Relaxed point defects in Cu2ZrSn (P63/mmc)

Each is one defect in a periodic cell, named by the atoms that it adds and removes. Nearby atoms may have rearranged, and its site needn't be the most stable one. Unless it was free, the lattice is the bulk crystal's, which may come from another functional.

One interstitial Ne atom (Cu32NeSn16Zr16), relaxed in r2SCAN with the lattice free:
65
Lattice="4.3084 7.4623 0 4.3084 -7.4623 0 0 0 -16.9684" pbc="T T T"
Cu 4.323 -2.488 -16.188
Cu 2.136 1.224 -16.119
Cu 6.511 1.224 -16.119
Cu 4.323 5.013 -16.119
Zr 4.323 -4.822 -14.852
Zr 2.302 -1.32 -14.852
Zr 6.345 -1.32 -14.852
Zr 4.323 2.487 -14.852
Ne 0.015 0 -14.845
Cu 2.136 1.225 -13.581
Cu 6.51 1.225 -13.581
Cu 4.323 5.013 -13.581
Cu 4.323 -2.488 -13.517
Sn 4.323 0.026 -12.726
Sn 2.191 3.718 -12.726
Sn 6.455 3.718 -12.726
Sn 0.015 0 -12.298
Cu 4.323 -4.929 -11.853
Cu 2.209 -1.267 -11.853
Cu 6.437 -1.267 -11.853
Cu 4.323 2.487 -11.839
Zr 4.323 -2.488 -10.577
Zr 2.185 1.253 -10.568
Zr 6.461 1.253 -10.568
Zr 4.323 4.956 -10.568
Cu 4.323 -4.976 -9.349
Cu 2.169 -1.244 -9.349
Cu 6.478 -1.244 -9.349
Cu 4.323 2.487 -9.341
Sn 2.172 -3.73 -8.474
Sn 4.323 -0.003 -8.474
Sn 2.167 3.732 -8.474
Sn 0.015 0 -8.448
Cu 4.323 -2.488 -7.605
Cu 2.173 1.246 -7.605
Cu 6.473 1.246 -7.605
Cu 4.323 4.97 -7.605
Zr 4.323 -4.98 -6.368
Zr 2.165 -1.241 -6.368
Zr 6.482 -1.241 -6.368
Zr 4.323 2.487 -6.367
Cu 4.323 -2.488 -5.129
Cu 2.173 1.246 -5.129
Cu 6.474 1.246 -5.129
Cu 4.323 4.97 -5.129
Sn 2.171 -3.73 -4.261
Sn 0.015 0 -4.285
Sn 4.323 -0.003 -4.261
Sn 2.167 3.732 -4.261
Cu 4.323 -4.975 -3.387
Cu 2.169 -1.244 -3.387
Cu 6.478 -1.244 -3.387
Cu 4.323 2.487 -3.395
Zr 4.323 -2.488 -2.158
Zr 2.185 1.252 -2.167
Zr 6.462 1.252 -2.167
Zr 4.323 4.957 -2.167
Cu 4.323 -4.929 -0.883
Cu 2.209 -1.267 -0.883
Cu 6.438 -1.267 -0.883
Cu 4.323 2.487 -0.897
Sn 0.015 0 -0.43
Sn 4.323 0.026 -0.009
Sn 2.192 3.718 -0.009
Sn 6.455 3.718 -0.009
